Relaxed structures: Cmcm TiSi2(001) on F-43m BAs(100)

4 cells of TiSi2(001) on 8 of BAs(100), with [100] along [011]; the film is strained by +0.1% and −4.0% in the plane and +1.6% along its normal. The learned potential PET-MAD placed the film on the substrate, for up to three pairs of terminations. DFT then relaxed up to 6 Å on each side of the interface, with the rest of the substrate held and the rest of the film rigid, and the same atoms of each slab alone.

The interface (80 As, 80 B, 56 Si and 28 Ti atoms), relaxed in r2SCAN+rVV10:
244
Lattice="6.7606 0 0 0 13.5212 0 0 0 50.4" pbc="T T F"
As 3.379 2.132 6.927
As 3.378 4.646 6.927
As 3.379 8.893 6.927
As 3.378 11.406 6.927
B 2.387 1.757 8.664
B 4.371 1.76 8.667
B 2.39 5.006 8.67
B 4.367 5.01 8.672
B 2.387 8.517 8.664
B 4.371 8.52 8.667
B 2.39 11.767 8.67
B 4.367 11.771 8.672
As 1.796 0.002 9.548
As 4.967 0.004 9.545
As 1.796 6.762 9.548
As 4.967 6.765 9.545
As 1.741 3.38 9.683
As 5.02 3.385 9.682
As 1.741 10.141 9.683
As 5.02 10.146 9.682
B 0 0.001 10.691
B 0 6.762 10.691
B 0 3.382 10.803
B 0 10.142 10.803
B 3.382 0.001 10.922
B 3.382 6.762 10.922
B 3.381 3.38 10.985
B 3.381 10.141 10.985
As 0.001 1.676 11.987
As 0.001 5.089 11.987
As 0.001 8.436 11.987
As 0.001 11.85 11.987
As 3.381 1.679 12.093
As 3.381 5.083 12.093
As 3.381 8.44 12.093
As 3.381 11.843 12.093
B 1.69 1.69 13.231
B 5.07 1.69 13.231
B 1.69 5.07 13.231
B 5.07 5.07 13.231
B 1.69 8.451 13.231
B 5.07 8.451 13.231
B 1.69 11.831 13.231
B 5.07 11.831 13.231
As 1.69 0 14.426
As 5.07 0 14.426
As 1.69 3.38 14.426
As 5.07 3.38 14.426
As 1.69 6.761 14.426
As 5.07 6.761 14.426
As 1.69 10.141 14.426
As 5.07 10.141 14.426
B 0 0 15.621
B 3.38 0 15.621
B 0 3.38 15.621
B 3.38 3.38 15.621
B 0 6.761 15.621
B 3.38 6.761 15.621
B 0 10.141 15.621
B 3.38 10.141 15.621
As 0 1.69 16.816
As 3.38 1.69 16.816
As 0 5.07 16.816
As 3.38 5.07 16.816
As 0 8.451 16.816
As 3.38 8.451 16.816
As 0 11.831 16.816
As 3.38 11.831 16.816
B 1.69 1.69 18.011
B 5.07 1.69 18.011
B 1.69 5.07 18.011
B 5.07 5.07 18.011
B 1.69 8.451 18.011
B 5.07 8.451 18.011
B 1.69 11.831 18.011
B 5.07 11.831 18.011
As 1.69 0 19.207
As 5.07 0 19.207
As 1.69 3.38 19.207
As 5.07 3.38 19.207
As 1.69 6.761 19.207
As 5.07 6.761 19.207
As 1.69 10.141 19.207
As 5.07 10.141 19.207
B 0 0 20.402
B 3.38 0 20.402
B 0 3.38 20.402
B 3.38 3.38 20.402
B 0 6.761 20.402
B 3.38 6.761 20.402
B 0 10.141 20.402
B 3.38 10.141 20.402
As 0 1.69 21.597
As 3.38 1.69 21.597
As 0 5.07 21.597
As 3.38 5.07 21.597
As 0 8.451 21.597
As 3.38 8.451 21.597
As 0 11.831 21.597
As 3.38 11.831 21.597
B 1.69 1.69 22.792
B 5.07 1.69 22.792
B 1.69 5.07 22.792
B 5.07 5.07 22.792
B 1.69 8.451 22.792
B 5.07 8.451 22.792
B 1.69 11.831 22.792
B 5.07 11.831 22.792
As 1.69 0 23.987
As 5.07 0 23.987
As 1.69 3.38 23.987
As 5.07 3.38 23.987
As 1.69 6.761 23.987
As 5.07 6.761 23.987
As 1.69 10.141 23.987
As 5.07 10.141 23.987
B 0 0 25.182
B 3.38 0 25.182
B 0 3.38 25.182
B 3.38 3.38 25.182
B 0 6.761 25.182
B 3.38 6.761 25.182
B 0 10.141 25.182
B 3.38 10.141 25.182
As 0.02 11.824 26.33
As 3.409 11.833 26.304
As 0.015 1.688 26.363
As 3.384 1.679 26.405
As 3.364 5.065 26.416
As 6.741 5.075 26.382
As 0.005 8.455 26.388
As 3.383 8.464 26.417
B 1.749 11.832 27.447
B 5.076 11.825 27.468
B 5.121 1.647 27.563
B 1.663 1.684 27.604
B 1.634 5.072 27.599
B 5.075 5.053 27.608
B 1.669 8.458 27.619
B 5.101 8.496 27.613
As 1.668 10.229 28.715
As 1.711 13.44 28.708
As 5.185 13.439 28.706
As 5.098 3.293 28.787
As 1.592 3.389 28.828
As 1.629 6.754 28.848
As 5.115 6.798 28.804
As 5.126 10.25 28.78
B 3.347 3.338 29.849
B 0.061 10.954 29.783
B 0.07 12.749 29.811
B 3.494 13.425 29.776
B 3.38 6.733 29.933
B 3.366 10.285 29.867
B 6.701 3.346 30.145
B 6.729 6.718 30.075
As 3.094 1.561 30.892
As 3.352 8.545 30.938
As 3.823 4.968 31.077
Si 6.365 5.028 31.133
As 3.193 11.938 31.151
Si 0.316 11.626 31.67
Si 0.004 2.294 32.256
Si 5.312 8.689 32.369
Ti 5.21 0.095 32.514
Si 4.936 10.965 32.527
Ti 1.624 0.151 32.583
Si 1.669 9.012 32.599
Si 1.725 4.806 32.736
Ti 0.212 6.861 32.68
Si 3.767 2.613 32.779
Ti 3.347 6.843 32.763
Si 3.464 0.754 34.332
Si 1.77 11.708 34.335
Si 0.043 0.796 34.384
Ti 1.72 2.883 34.399
Si 3.543 4.898 34.447
Si 6.733 4.932 34.401
Si 5.144 7.443 34.408
Si 1.789 7.56 34.501
Ti 0.081 9.636 34.496
Ti 3.487 9.655 34.478
Ti 5.226 2.851 34.596
Si 5.137 11.773 34.605
Ti 1.765 0.143 36.248
Si 3.445 2.257 36.24
Si 1.76 4.869 36.191
Si 5.149 9.021 36.247
Si 3.405 11.646 36.209
Si 0.145 11.654 36.196
Ti 5.149 0.145 36.289
Si 0.117 2.259 36.277
Si 5.162 4.881 36.276
Ti 0.076 6.896 36.274
Ti 3.469 6.883 36.29
Si 1.776 9.087 36.281
Si 0.081 0.757 38.077
Si 3.461 0.757 38.077
Ti 1.771 2.933 38.077
Ti 5.151 2.933 38.077
Si 0.081 4.927 38.077
Si 3.461 4.927 38.077
Si 1.771 7.518 38.077
Si 5.151 7.518 38.077
Ti 0.081 9.694 38.077
Ti 3.461 9.694 38.077
Si 1.771 11.687 38.077
Si 5.152 11.687 38.077
Ti 1.771 0.119 39.842
Ti 5.152 0.119 39.842
Ti 0.081 6.88 39.842
Ti 3.461 6.88 39.842
Si 0.08 2.327 39.855
Si 3.46 2.327 39.855
Si 1.77 4.893 39.858
Si 5.151 4.893 39.858
Si 1.77 9.088 39.855
Si 5.151 9.088 39.855
Si 0.08 11.654 39.858
Si 3.461 11.654 39.858
Si 0.081 0.773 41.641
Si 3.461 0.773 41.641
Si 1.771 7.534 41.641
Si 5.152 7.534 41.641
Ti 1.771 2.916 41.653
Ti 5.152 2.916 41.653
Si 0.084 4.927 41.693
Si 3.464 4.927 41.693
Ti 0.081 9.677 41.653
Ti 3.462 9.677 41.653
Si 1.774 11.688 41.693
Si 5.154 11.688 41.693
Ti 1.772 0.126 43.374
Ti 5.152 0.126 43.374
Ti 0.082 6.887 43.374
Ti 3.462 6.887 43.374
Si 1.77 4.857 43.451
Si 5.15 4.857 43.451
Si 0.08 11.618 43.451
Si 3.46 11.618 43.451
Si 0.081 2.155 43.572
Si 3.461 2.155 43.572
Si 1.771 8.916 43.572
Si 5.151 8.916 43.572

The strained slab of Cmcm TiSi2(001) alone (56 Si and 28 Ti atoms), relaxed in r2SCAN+rVV10:
84
Lattice="6.7606 0 0 0 13.5212 0 0 0 24" pbc="T T F"
Si 0.143 2.15 6.48
Si 3.524 2.15 6.48
Si 1.833 8.911 6.48
Si 5.214 8.911 6.48
Si 1.833 4.856 6.572
Si 5.214 4.856 6.572
Si 0.143 11.616 6.572
Si 3.524 11.616 6.572
Ti 1.833 0.127 6.658
Ti 5.214 0.127 6.658
Ti 0.143 6.888 6.658
Ti 3.523 6.888 6.658
Si 0.143 4.912 8.326
Si 3.524 4.912 8.326
Si 1.833 11.673 8.326
Si 5.214 11.673 8.326
Si 0.143 0.759 8.389
Si 3.524 0.759 8.389
Ti 1.833 2.886 8.376
Ti 5.214 2.886 8.376
Si 1.833 7.519 8.389
Si 5.214 7.519 8.389
Ti 0.143 9.647 8.376
Ti 3.524 9.647 8.376
Ti 1.833 0.119 10.201
Ti 5.214 0.119 10.201
Si 0.143 2.295 10.192
Si 3.524 2.295 10.192
Si 1.833 4.866 10.173
Si 5.214 4.866 10.173
Ti 0.143 6.88 10.201
Ti 3.524 6.88 10.201
Si 1.833 9.056 10.192
Si 5.214 9.056 10.192
Si 0.143 11.627 10.173
Si 3.524 11.627 10.173
Si 0.143 0.745 12.002
Si 3.523 0.745 12.002
Ti 1.833 2.921 12.002
Ti 5.214 2.921 12.002
Si 0.143 4.915 12.002
Si 3.524 4.915 12.002
Si 1.833 7.506 12.002
Si 5.214 7.506 12.002
Ti 0.143 9.682 12.002
Ti 3.524 9.682 12.002
Si 1.834 11.675 12.002
Si 5.214 11.675 12.002
Ti 1.834 0.107 13.767
Ti 5.214 0.107 13.767
Si 0.142 2.315 13.781
Si 3.523 2.315 13.781
Si 1.833 4.881 13.783
Si 5.213 4.881 13.783
Ti 0.143 6.868 13.767
Ti 3.524 6.868 13.767
Si 1.833 9.076 13.781
Si 5.213 9.076 13.781
Si 0.143 11.642 13.783
Si 3.523 11.642 13.783
Si 0.143 0.761 15.566
Si 3.524 0.761 15.566
Ti 1.834 2.904 15.578
Ti 5.214 2.904 15.578
Si 0.146 4.915 15.619
Si 3.526 4.915 15.619
Si 1.834 7.521 15.566
Si 5.214 7.521 15.566
Ti 0.144 9.665 15.578
Ti 3.524 9.665 15.578
Si 1.836 11.676 15.619
Si 5.216 11.676 15.619
Ti 1.834 0.114 17.3
Ti 5.215 0.114 17.3
Ti 0.144 6.875 17.3
Ti 3.525 6.875 17.3
Si 1.832 4.845 17.376
Si 5.213 4.845 17.376
Si 0.142 11.606 17.376
Si 3.522 11.606 17.376
Si 0.143 2.143 17.497
Si 3.523 2.143 17.497
Si 1.833 8.904 17.497
Si 5.213 8.904 17.497

The interface (80 As, 80 B, 56 Si and 28 Ti atoms), relaxed in r2SCAN+rVV10:
244
Lattice="6.7606 0 0 0 13.5212 0 0 0 50.4" pbc="T T F"
B 3.373 3.38 7.299
B 3.373 10.141 7.299
B 3.384 0 7.528
B 3.384 6.761 7.528
As 0.004 2.063 8.198
As 0.002 4.701 8.2
As 0.004 8.824 8.198
As 0.002 11.462 8.2
As 3.384 1.738 8.381
As 3.382 5.024 8.38
As 3.384 8.499 8.381
As 3.382 11.785 8.38
B 1.58 1.749 9.533
B 5.19 1.747 9.536
B 1.578 5.013 9.535
B 5.188 5.011 9.537
B 1.58 8.509 9.533
B 5.19 8.507 9.536
B 1.578 11.774 9.535
B 5.188 11.772 9.537
As 1.65 0.001 10.666
As 5.112 0 10.667
As 1.65 6.762 10.666
As 5.112 6.76 10.667
As 1.713 3.381 10.774
As 5.05 3.379 10.775
As 1.713 10.142 10.774
As 5.05 10.14 10.775
B 0 0 11.905
B 3.38 0 11.858
B 0.001 3.38 11.93
B 0 6.761 11.905
B 3.38 6.76 11.858
B 0.001 10.141 11.93
B 3.381 3.38 11.952
B 3.381 10.14 11.952
As 0 1.69 13.102
As 3.38 1.69 13.102
As 0 5.07 13.102
As 3.38 5.07 13.102
As 0 8.451 13.102
As 3.38 8.451 13.102
As 0 11.831 13.102
As 3.38 11.831 13.102
B 1.69 1.69 14.297
B 5.07 1.69 14.297
B 1.69 5.07 14.297
B 5.07 5.07 14.297
B 1.69 8.451 14.297
B 5.07 8.451 14.297
B 1.69 11.831 14.297
B 5.07 11.831 14.297
As 1.69 0 15.492
As 5.07 0 15.492
As 1.69 3.38 15.492
As 5.07 3.38 15.492
As 1.69 6.761 15.492
As 5.07 6.761 15.492
As 1.69 10.141 15.492
As 5.07 10.141 15.492
B 0 0 16.687
B 3.38 0 16.687
B 0 3.38 16.687
B 3.38 3.38 16.687
B 0 6.761 16.687
B 3.38 6.761 16.687
B 0 10.141 16.687
B 3.38 10.141 16.687
As 0 1.69 17.882
As 3.38 1.69 17.882
As 0 5.07 17.882
As 3.38 5.07 17.882
As 0 8.451 17.882
As 3.38 8.451 17.882
As 0 11.831 17.882
As 3.38 11.831 17.882
B 1.69 1.69 19.077
B 5.07 1.69 19.077
B 1.69 5.07 19.077
B 5.07 5.07 19.077
B 1.69 8.451 19.077
B 5.07 8.451 19.077
B 1.69 11.831 19.077
B 5.07 11.831 19.077
As 1.69 0 20.272
As 5.07 0 20.272
As 1.69 3.38 20.272
As 5.07 3.38 20.272
As 1.69 6.761 20.272
As 5.07 6.761 20.272
As 1.69 10.141 20.272
As 5.07 10.141 20.272
B 0 0 21.467
B 3.38 0 21.467
B 0 3.38 21.467
B 3.38 3.38 21.467
B 0 6.761 21.467
B 3.38 6.761 21.467
B 0 10.141 21.467
B 3.38 10.141 21.467
As 0 1.69 22.663
As 3.38 1.69 22.663
As 0 5.07 22.663
As 3.38 5.07 22.663
As 0 8.451 22.663
As 3.38 8.451 22.663
As 0 11.831 22.663
As 3.38 11.831 22.663
B 1.69 1.69 23.858
B 5.07 1.69 23.858
B 1.69 5.07 23.858
B 5.07 5.07 23.858
B 1.69 8.451 23.858
B 5.07 8.451 23.858
B 1.69 11.831 23.858
B 5.07 11.831 23.858
As 1.69 0 25.053
As 5.07 0 25.053
As 1.69 3.38 25.053
As 5.07 3.38 25.053
As 1.69 6.761 25.053
As 5.07 6.761 25.053
As 1.69 10.141 25.053
As 5.07 10.141 25.053
B 0 6.77 26.219
B 3.38 6.757 26.247
B 0 10.143 26.235
B 0 13.514 26.232
B 3.38 0 26.256
B 0 3.364 26.253
B 3.38 3.352 26.252
B 3.38 10.14 26.251
As 3.38 5.045 27.413
As -0.001 5.095 27.391
As -0.001 8.452 27.419
As 3.38 8.452 27.449
As 0 11.834 27.419
As 3.38 11.838 27.448
As 0 1.646 27.46
As 3.38 1.667 27.498
B 1.677 5.079 28.571
B 5.083 5.079 28.571
B 1.671 8.439 28.635
B 5.088 8.439 28.635
B 1.671 11.837 28.619
B 5.088 11.836 28.62
B 1.656 1.631 28.699
B 5.104 1.631 28.699
As 1.615 3.423 29.778
As 5.144 3.423 29.779
As 1.659 6.738 29.798
As 5.099 6.737 29.799
As 1.633 10.158 29.785
As 5.126 10.158 29.787
As 1.68 13.445 29.936
As 5.08 13.444 29.936
B 3.379 3.303 30.664
B 3.378 6.945 30.889
B 3.379 10.238 30.91
B 3.378 2.252 31.917
Si 6.758 4.072 31.974
Ti 3.378 12.963 32.087
Si 6.758 8.403 32.234
Si 3.378 8.599 32.183
Si 1.693 10.891 32.191
Si 5.062 10.892 32.192
Ti 6.758 13.068 32.165
Si 1.525 1.662 32.252
Si 5.229 1.66 32.252
Ti 1.714 6.391 32.347
Ti 5.041 6.392 32.347
Si 3.378 4.354 32.415
Si 1.704 0.128 34.043
Si 5.051 0.128 34.043
Si 6.758 11.106 34.045
Ti 6.758 2.334 34.145
Si 1.632 4.347 34.058
Si 5.123 4.347 34.057
Si 6.758 6.948 34.098
Si 3.378 7.007 34.123
Ti 1.67 9.082 34.121
Ti 5.085 9.082 34.122
Si 3.378 11.13 34.056
Ti 3.378 2.285 34.19
Si 1.678 1.671 35.918
Si 5.077 1.67 35.918
Si 3.378 4.303 35.871
Si 6.758 4.298 35.92
Ti 1.687 6.303 35.923
Ti 5.068 6.303 35.922
Si 3.378 8.501 35.922
Si 6.758 8.459 35.924
Si 1.687 11.055 35.875
Si 5.068 11.055 35.875
Ti 3.378 13.05 35.912
Ti 6.758 13.06 35.884
Si 1.687 0.163 37.721
Si 5.068 0.163 37.721
Ti 3.378 2.338 37.722
Ti 6.758 2.338 37.722
Si 1.688 4.332 37.721
Si 5.068 4.332 37.721
Si 3.377 6.923 37.721
Si 6.758 6.923 37.721
Ti 1.687 9.099 37.722
Ti 5.068 9.099 37.722
Si 3.378 11.093 37.721
Si 6.758 11.093 37.721
Si 1.687 1.732 39.5
Si 5.067 1.732 39.5
Si 3.377 4.298 39.503
Si 6.757 4.298 39.503
Ti 1.687 6.285 39.486
Ti 5.068 6.285 39.486
Si 3.377 8.493 39.5
Si 6.757 8.493 39.5
Si 1.687 11.059 39.503
Si 5.067 11.059 39.503
Ti 3.378 13.046 39.486
Ti 6.758 13.046 39.486
Si 1.688 0.178 41.286
Si 5.068 0.178 41.286
Ti 3.378 2.321 41.298
Ti 6.758 2.321 41.298
Si 1.69 4.332 41.338
Si 5.071 4.332 41.338
Si 3.378 6.939 41.286
Si 6.758 6.939 41.286
Ti 1.688 9.082 41.298
Ti 5.068 9.082 41.298
Si 0 11.093 41.338
Si 3.38 11.093 41.338
Ti 1.688 6.292 43.019
Ti 5.069 6.292 43.019
Ti 3.379 13.053 43.019
Ti 6.759 13.053 43.019
Si 3.376 4.262 43.095
Si 6.757 4.262 43.095
Si 1.686 11.023 43.095
Si 5.067 11.023 43.095
Si 1.687 1.561 43.217
Si 5.067 1.561 43.217
Si 3.377 8.321 43.217
Si 6.758 8.321 43.217
